Relaxed surfaces of YCu2Te3 (C2/m)

Miller indices refer to the conventional cell with roughly a = 21.2 Å, b = 4.0 Å, c = 7.5 Å, beta = 100.2°. A slab's termination, or an adsorbate's site, needn't be the most stable one. Unless it was free, the lattice is the bulk crystal's, which may come from another functional.

A (20-1) slab (8 Cu, 12 Te and 4 Y atoms), relaxed in PBEsol:
24
Lattice="3.9956 0 0 1.9978 11.7956 0 0 0 26.2837" pbc="T T F"
Te 3.996 11.331 7.682
Te 3.996 6.808 7.984
Y 1.998 9.182 8.105
Te 3.996 2.739 8.666
Cu 1.998 1.339 9.581
Cu 1.998 6.823 9.723
Cu 3.996 5.042 9.848
Cu 3.996 10.514 10.137
Te 1.998 9.1 11.027
Y 3.996 2.661 11.642
Te 1.998 5.059 11.569
Te 1.998 0.487 12.027
Te 3.996 7.707 14.257
Y 1.998 5.533 14.641
Te 3.996 3.135 14.715
Te 1.998 10.889 15.257
Cu 3.996 9.476 16.146
Cu 1.998 3.152 16.435
Cu 3.996 1.371 16.561
Cu 3.996 6.855 16.703
Te 1.998 5.455 17.617
Y 1.998 10.807 18.179
Te 1.998 1.385 18.3
Te 3.996 8.659 18.602

A (100) slab (8 Cu, 12 Te and 4 Y atoms), relaxed in PBEsol:
24
Lattice="3.9956 0 0 0 7.5372 0 0 0 33.9539" pbc="T T F"
Te 0 4.169 7.858
Cu 0 6.658 7.966
Te 1.998 0.579 8.411
Y 1.998 5.281 9.738
Cu 1.998 0.463 10.97
Te 1.998 2.917 11.743
Te 0 6.517 11.845
Cu 0 1.43 12.563
Y 0 4.122 13.813
Te 0 1.439 15.142
Te 1.998 5.46 15.57
Cu 1.998 2.9 15.942
Cu 1.998 4.572 18.012
Te 1.998 2.012 18.384
Te 0 6.033 18.812
Y 0 3.35 20.141
Cu 0 6.042 21.391
Te 0 0.956 22.109
Te 1.998 4.555 22.211
Cu 1.998 7.009 22.984
Y 1.998 2.191 24.216
Te 1.998 6.893 25.543
Cu 0 0.814 25.987
Te 0 3.304 26.096

A (311) slab (16 Cu, 24 Te and 8 Y atoms), relaxed in PBEsol:
48
Lattice="8.5308 0 0 1.128 12.0675 0 0 0 27.7405" pbc="T T F"
Te 8.739 3.71 8.656
Te 5.839 11.753 9.057
Te 1.57 11.539 9.234
Y 2.488 1.816 9.31
Te 1.74 7.378 9.282
Y 3.834 9.519 9.395
Te 4.549 3.977 9.603
Cu 2.156 4.858 9.694
Te 6.114 7.691 9.848
Cu 7.996 1.691 9.905
Cu 3.992 6.409 10.226
Cu 7.771 11.887 10.718
Cu 6.125 9.973 11.029
Cu 0.546 3.404 11.343
Te 6.712 2.073 12.082
Te 2.746 2.289 12.231
Y 0.585 0.21 12.338
Y 1.844 7.592 12.254
Te 8.29 9.913 12.397
Te 3.835 10.049 12.382
Te 8.184 5.563 12.452
Te 4.212 5.811 12.764
Cu 1.953 4.6 13.165
Cu 6.029 10.053 13.726
Cu 4.233 8.054 14.015
Cu 7.181 1.44 14.575
Te 4.922 0.229 14.976
Te 0.95 0.476 15.289
Te 1.972 8.195 15.343
Y 8.549 5.83 15.402
Te 6.427 8.059 15.359
Te 6.388 3.751 15.509
Y 8.417 10.515 15.486
Te 2.422 3.967 15.658
Cu 8.588 2.636 16.397
Cu 4.137 8.134 16.711
Cu 2.491 6.22 17.023
Cu 6.269 11.698 17.514
Cu 1.138 4.349 17.835
Te 4.148 10.417 17.892
Cu 6.978 1.182 18.046
Te 4.585 2.063 18.138
Y 6.428 8.588 18.346
Y 6.645 4.223 18.43
Te 8.692 6.569 18.507
Te 8.521 10.729 18.458
Te 4.423 6.354 18.684
Te 0.395 2.33 19.085

A (001) slab (8 Cu, 12 Te and 4 Y atoms), relaxed in PBEsol:
24
Lattice="3.9956 0 0 1.9978 10.5345 0 0 0 28.8868" pbc="T T F"
Cu 3.996 5.122 7.884
Te 3.996 2.644 8.125
Te 1.998 6.359 8.776
Te 3.996 10.109 9.266
Cu 1.998 2.159 9.719
Y 3.996 4.496 10.546
Y 1.998 8.612 10.901
Cu 1.998 0.419 11.692
Te 1.998 3.001 12.16
Te 3.996 6.836 12.534
Te 1.998 10.466 13.272
Cu 1.998 7.955 13.797
Cu 3.996 6.659 15.09
Te 3.996 4.148 15.615
Te 1.998 7.778 16.353
Te 1.998 1.078 16.727
Cu 1.998 3.661 17.195
Y 3.996 6.002 17.986
Y 1.998 10.118 18.341
Cu 1.998 1.921 19.168
Te 1.998 4.505 19.62
Te 3.996 8.255 20.111
Te 3.996 1.435 20.761
Cu 1.998 9.492 21.003

A (31-1) slab (16 Cu, 24 Te and 8 Y atoms), relaxed in PBEsol:
48
Lattice="8.5308 0 0 4.0444 11.2592 0 0 0 28.1737" pbc="T T F"
Te 4.585 5.518 7.341
Te 6.497 1.603 7.637
Te 9.484 3.943 8.5
Y 4.454 7.832 9.061
Cu 8.41 1.757 9.309
Y 6.369 4.063 9.311
Cu 3.239 4.898 9.42
Cu 10.753 11.236 9.484
Te 4.634 10.628 10.105
Cu 8.819 5.585 10.357
Te 8.61 10.471 10.527
Te 6.614 6.867 10.765
Te 10.915 6.921 10.896
Te 4.154 3.036 11.048
Te 8.603 3.241 11.394
Cu 8.662 8.133 11.594
Y 11.071 9.775 12.121
Cu 4.96 0.867 12.453
Cu 6.266 3.136 12.498
Y 4.469 5.557 12.706
Cu 6.855 7.242 13.404
Te 7.254 1.035 13.678
Te 2.753 0.679 13.822
Te 4.574 8.412 14.014
Te 9.046 8.372 14.16
Te 6.823 4.846 14.351
Te 2.321 4.49 14.496
Cu 6.765 9.542 14.77
Y 9.151 11.227 15.468
Cu 3.31 2.389 15.676
Cu 4.616 4.658 15.721
Y 2.549 7.01 16.053
Cu 4.959 8.651 16.58
Te 0.973 2.284 16.779
Te 5.422 2.489 17.125
Te 11.236 9.863 17.278
Te 7.006 9.917 17.409
Te 5.01 6.313 17.647
Cu 4.802 11.199 17.816
Te 8.986 6.156 18.069
Cu 2.867 5.548 18.69
Cu 6.337 0.627 18.754
Y 3.207 1.461 18.862
Cu 9.696 3.768 18.865
Y 9.166 8.952 19.112
Te 8.623 1.581 19.673
Te 3.079 3.922 20.537
Te 4.991 0.007 20.833

A (711) slab (32 Cu, 48 Te and 16 Y atoms), relaxed in PBEsol:
96
Lattice="8.5308 0 0 -3.6599 16.8173 0 0 0 33.6181" pbc="T T F"
Te 3.565 6.196 7.627
Cu 5.649 4.952 8.145
Te -0.519 5.652 8.395
Te -0.32 9.673 8.422
Y 5.843 7.848 8.467
Te 3.7 10.062 9.234
Te 2.042 2.839 9.583
Te 6.445 3.399 10.005
Cu -0.373 7.583 10.099
Te 4.145 12.76 10.064
Cu 1.355 9.476 10.343
Cu 4.266 2.027 10.401
Y 3.795 5.038 10.407
Y -1.702 11.091 10.699
Te -0.195 13.709 10.821
Te 1.795 7.087 11.389
Te 5.853 7.331 11.449
Te -3.34 16.442 11.706
Cu 2.064 12.961 11.763
Cu 6.265 4.776 12.183
Te 4.676 0.398 12.285
Y 3.644 9.419 12.268
Y 2.049 1.955 12.388
Te 0.942 10.768 12.503
Cu 4.321 12.53 12.549
Cu -1.036 15.633 12.487
Cu -0.482 6.622 12.625
Cu -1.784 13.28 12.767
Te -0.045 4.148 13.433
Te 3.996 4.347 13.441
Te 5.979 10.895 13.553
Te 2.87 14.106 14.045
Cu 4.42 1.913 14.335
Y 1.893 6.433 14.407
Y 4.997 16.15 14.632
Cu 6.217 3.812 14.663
Te -0.542 8.154 14.688
Cu 1.598 9.581 14.746
Cu 5.19 13.095 14.84
Te -1.075 14.442 14.918
Te 3.899 8.519 15.135
Te 2.067 1.633 15.533
Te 6.564 1.419 15.735
Te 0.774 11.505 16.325
Y -0.027 3.711 16.601
Te 6.131 5.5 16.599
Cu 4.248 1.029 16.806
Cu 3.051 10.4 16.756
Cu -1.39 16.19 16.812
Cu -0.193 6.819 16.862
Te 5.259 11.719 17.019
Y 2.886 13.508 17.017
Te 2.085 5.714 17.293
Te 4.826 15.8 17.883
Te 0.792 15.586 18.086
Te -1.04 8.7 18.483
Te 3.934 2.777 18.7
Cu 6.2 4.124 18.778
Cu 1.26 7.638 18.872
Te 3.401 9.065 18.93
Y 6.392 1.069 18.986
Cu 5.173 13.407 18.955
Y 0.966 10.786 19.211
Cu -1.561 15.306 19.283
Te -0.011 3.113 19.573
Te 5.411 6.324 20.065
Te -1.137 12.872 20.177
Te 2.904 13.071 20.185
Cu 4.643 3.939 20.851
Cu 3.341 10.597 20.993
Cu 3.895 1.586 21.131
Cu 7.068 4.689 21.069
Te 1.917 6.451 21.115
Y 0.81 15.264 21.23
Te 1.843 0.004 21.333
Y -0.785 7.8 21.35
Cu 5.125 12.443 21.435
Te 6.199 0.777 21.912
Cu 0.795 4.258 21.855
Te 5.537 9.888 22.169
Te 1.064 10.132 22.23
Te 3.054 3.51 22.798
Y 4.56 6.128 22.919
Y -0.936 12.181 23.211
Cu -1.407 15.192 23.217
Cu 1.504 7.743 23.275
Cu 3.232 9.636 23.519
Te 7.245 4.459 23.554
Te 4.945 13.82 23.613
Te 0.817 14.38 24.035
Te -0.841 7.157 24.384
Te 3.179 7.546 25.197
Y 5.547 9.371 25.151
Te 3.378 11.567 25.223
Cu 5.74 12.267 25.473
Te -0.706 11.023 25.991

A (111) slab (16 Cu, 24 Te and 8 Y atoms), relaxed in PBEsol with the first 17 atoms held:
48
Lattice="8.5308 0 0 -0.7435 10.6965 0 0 0 28.5368" pbc="T T F"
Te 0.127 6.577 11.92
Te 4.618 6.927 12.133
Cu 6.849 2.23 12.15
Cu 3.858 9.409 12.353
Y 2.482 4.965 12.796
Te 0.483 2.645 13.441
Te 4.607 2.794 13.402
Y 2.607 0.474 14.047
Cu 0.488 6.726 14.489
Cu 6.771 3.208 14.693
Te -0.272 9.208 14.71
Te 4.219 9.558 14.923
Te 6.787 5.7 15.34
Cu 4.977 1.354 15.57
Te 2.747 6.051 15.553
Cu 1.987 8.533 15.773
Y 0.611 4.088 16.215
Te 8.12 0.779 7.612
Te 5.275 0.35 7.662
Te 2.178 7.499 8.297
Cu 4.394 8.642 8.511
Te 6.668 7.533 8.94
Cu 0.061 2.588 9.204
Cu 6.327 9.985 9.326
Y 4.369 5.779 9.388
Te 2.391 3.315 9.903
Cu 1.481 5.682 9.921
Te 6.463 3.668 9.985
Y 4.667 1.228 10.513
Cu 2.446 7.715 10.968
Te 1.644 10.158 11.247
Cu 0.099 4.064 11.265
Te 6.17 10.402 11.796
Te 2.624 1.794 16.817
Te 7.136 1.755 16.867
Y -0.113 10.177 17.576
Y 4.571 10.14 17.832
Cu 7.038 5.683 17.933
Cu 4.709 2.32 18.152
Te 2.261 8.592 18.509
Cu 0.235 7.251 18.55
Te 4.855 4.772 18.71
Te 6.506 8.182 18.893
Te 0.789 4.862 19.076
Cu 2.817 0.497 19.181
Y 7.092 2.979 19.648
Te 0.566 0.852 20.275
Te 4.967 1.008 20.404

A (60-1) slab (16 Cu, 24 Te and 8 Y atoms), relaxed in PBEsol:
48
Lattice="3.9956 0 0 1.9978 23.1584 0 0 0 31.0703" pbc="T T F"
Te 3.996 16.404 7.699
Cu 1.998 14.91 7.959
Te 1.998 12.654 9.026
Te 3.996 20.047 9.44
Cu 3.996 17.534 10.012
Y 3.996 14.53 10.161
Cu 1.998 19.078 10.873
Y 1.998 21.955 10.854
Te 3.996 9.784 11.006
Cu 1.998 8.282 11.221
Te 1.998 16.592 11.466
Te 1.998 0.806 11.724
Te 1.998 5.984 12.166
Te 3.996 13.316 13.011
Te 1.998 20.237 13.222
Cu 3.996 21.902 13.275
Y 3.996 7.778 13.421
Cu 3.996 10.776 13.368
Cu 1.998 1.224 14.312
Y 1.998 15.316 14.303
Te 3.996 2.9 14.366
Cu 1.998 12.341 14.405
Te 1.998 9.81 14.781
Te 3.996 17.304 15.248
Te 3.996 22.272 15.823
Te 3.996 6.607 16.29
Cu 3.996 4.077 16.665
Te 1.998 13.518 16.704
Y 3.996 1.102 16.767
Cu 3.996 15.194 16.759
Y 1.998 8.64 17.649
Cu 1.998 5.642 17.702
Cu 3.996 17.674 17.795
Te 1.998 19.34 17.848
Te 1.998 3.102 18.059
Te 3.996 10.434 18.904
Te 3.996 15.612 19.347
Te 1.998 22.985 19.604
Cu 3.996 8.136 19.849
Te 1.998 6.633 20.065
Y 1.998 17.621 20.216
Cu 1.998 20.498 20.198
Y 1.998 1.888 20.91
Cu 3.996 22.042 21.059
Te 3.996 19.529 21.63
Te 3.996 3.763 22.045
Cu 3.996 1.508 23.111
Te 1.998 0.013 23.372

A (40-3) slab (20 Cu, 30 Te and 10 Y atoms), relaxed in PBEsol:
60
Lattice="3.9956 0 0 1.9978 32.4673 0 0 0 29.0155" pbc="T T F"
Te 1.998 19.989 7.692
Te 3.996 23.309 8.015
Y 3.996 17.976 8.542
Te 1.998 15.625 8.907
Cu 3.996 25.623 8.93
Cu 1.998 22.14 9.212
Te 3.996 8.455 10.075
Cu 1.998 19.696 10.263
Te 1.998 26.326 10.289
Te 1.998 11.794 10.404
Cu 3.996 15.997 10.607
Y 1.998 6.432 10.921
Y 3.996 23.861 11.013
Cu 1.998 14.288 11.099
Te 3.996 4.078 11.288
Te 3.996 18.49 11.419
Cu 3.996 10.604 11.577
Te 1.998 21.804 11.779
Te 3.996 29.417 12.461
Cu 3.996 8.151 12.644
Te 3.996 0.235 12.842
Te 3.996 14.656 12.781
Cu 1.998 4.447 12.981
Y 1.998 27.328 13.227
Y 1.998 12.32 13.336
Cu 3.996 2.738 13.485
Te 1.998 6.944 13.796
Te 3.996 25.013 13.863
Cu 3.996 31.525 14.011
Te 3.996 10.265 14.144
Te 1.998 17.851 14.872
Cu 3.996 29.058 15.004
Te 1.998 3.102 15.153
Te 3.996 21.172 15.219
Cu 1.998 25.377 15.53
Y 3.996 15.796 15.679
Y 3.996 0.787 15.788
Cu 3.996 23.668 16.035
Te 1.998 13.46 16.235
Te 1.998 27.881 16.174
Cu 1.998 19.964 16.371
Te 3.996 31.166 16.555
Te 3.996 6.312 17.237
Cu 1.998 17.512 17.439
Te 1.998 9.626 17.597
Te 1.998 24.037 17.727
Cu 3.996 13.828 17.917
Y 1.998 4.254 18.002
Y 3.996 21.683 18.094
Cu 1.998 12.119 18.408
Te 3.996 16.321 18.611
Te 3.996 1.79 18.726
Cu 3.996 8.42 18.752
Te 1.998 19.661 18.941
Cu 3.996 5.976 19.804
Cu 1.998 2.493 20.085
Te 3.996 12.49 20.108
Y 1.998 10.14 20.474
Te 1.998 4.807 21.001
Te 3.996 8.126 21.324

A (312) slab (20 Cu, 30 Te and 10 Y atoms), relaxed in PBEsol:
60
Lattice="10.985 0 0 3.056 11.7285 0 0 0 29.6793" pbc="T T F"
Te 9.224 4.231 8.645
Te 8.461 0.073 9.279
Cu 7.772 2.473 9.626
Te 11.011 7.641 9.561
Y 10.802 2.076 10.013
Cu 6.136 0.815 10.238
Y 13.299 9.467 10.166
Te 4.676 11.343 10.338
Cu 10.782 5.165 10.375
Te 2.034 3.932 10.744
Cu 1.715 6.457 11.166
Te 5.941 3.186 11.253
Cu 8.571 4.088 11.323
Te 4.03 7.383 11.361
Te 8.501 10.703 11.784
Te 7.826 6.471 11.999
Y 7.831 0.998 12.385
Y 10.244 8.185 12.391
Cu 4.097 9.743 12.373
Cu 6.072 11.402 12.487
Te 10.207 2.749 12.853
Te 12.546 10.254 12.99
Cu 9.63 5.243 13.405
Te 3.054 1.919 13.712
Te 12.05 6.099 13.664
Cu 5.523 2.742 13.823
Te 5.722 9.498 14.317
Te 4.943 5.211 14.439
Cu 12.075 8.409 14.762
Y 7.971 11.549 14.765
Y 7.349 6.939 14.915
Cu 3.246 10.079 14.917
Te 7.321 1.548 15.24
Te 9.598 8.99 15.362
Cu 6.742 4.017 15.856
Te 0.215 0.66 16.015
Te 9.211 4.841 15.967
Cu 2.635 1.516 16.275
Te 2.775 8.233 16.689
Te 2.058 4.01 16.826
Cu 9.248 7.086 17.192
Y 4.434 5.761 17.294
Cu 11.223 8.745 17.307
Y 5.077 10.303 17.288
Te 4.439 0.288 17.68
Te 6.82 7.785 17.896
Te 11.29 11.105 18.319
Cu 3.694 2.671 18.357
Te 6.324 3.573 18.426
Cu 10.55 0.303 18.513
Te 10.231 2.828 18.935
Cu 1.483 1.595 19.304
Te 10.645 7.145 19.341
Cu 6.129 5.944 19.442
Y 13.006 9.021 19.513
Y 1.463 4.684 19.666
Cu 4.492 4.286 20.054
Te 4.31 10.846 20.118
Te 3.804 6.686 20.4
Te 3.041 2.529 21.034

A (201) slab (8 Cu, 12 Te and 4 Y atoms), relaxed in PBEsol:
24
Lattice="3.9956 0 0 1.9978 14.0156 0 0 0 27.0522" pbc="T T F"
Te 1.998 8.179 7.697
Cu 1.998 2.928 9.067
Te 3.996 4.454 9.171
Cu 1.998 9.761 9.598
Y 3.996 7.489 9.772
Te 1.998 0.965 10.599
Te 3.996 10.434 10.956
Y 1.998 3.834 11.643
Te 1.998 6.862 12.114
Cu 3.996 1.391 12.212
Cu 3.996 8.488 12.615
Te 1.998 13.009 13.248
Te 3.996 3.428 13.804
Cu 1.998 7.949 14.438
Cu 3.996 1.03 14.84
Te 3.996 9.575 14.938
Y 3.996 12.603 15.409
Te 1.998 6.003 16.097
Te 1.998 1.456 16.453
Y 1.998 8.948 17.28
Cu 3.996 6.676 17.454
Te 1.998 11.983 17.881
Cu 3.996 13.509 17.986
Te 3.996 8.257 19.356
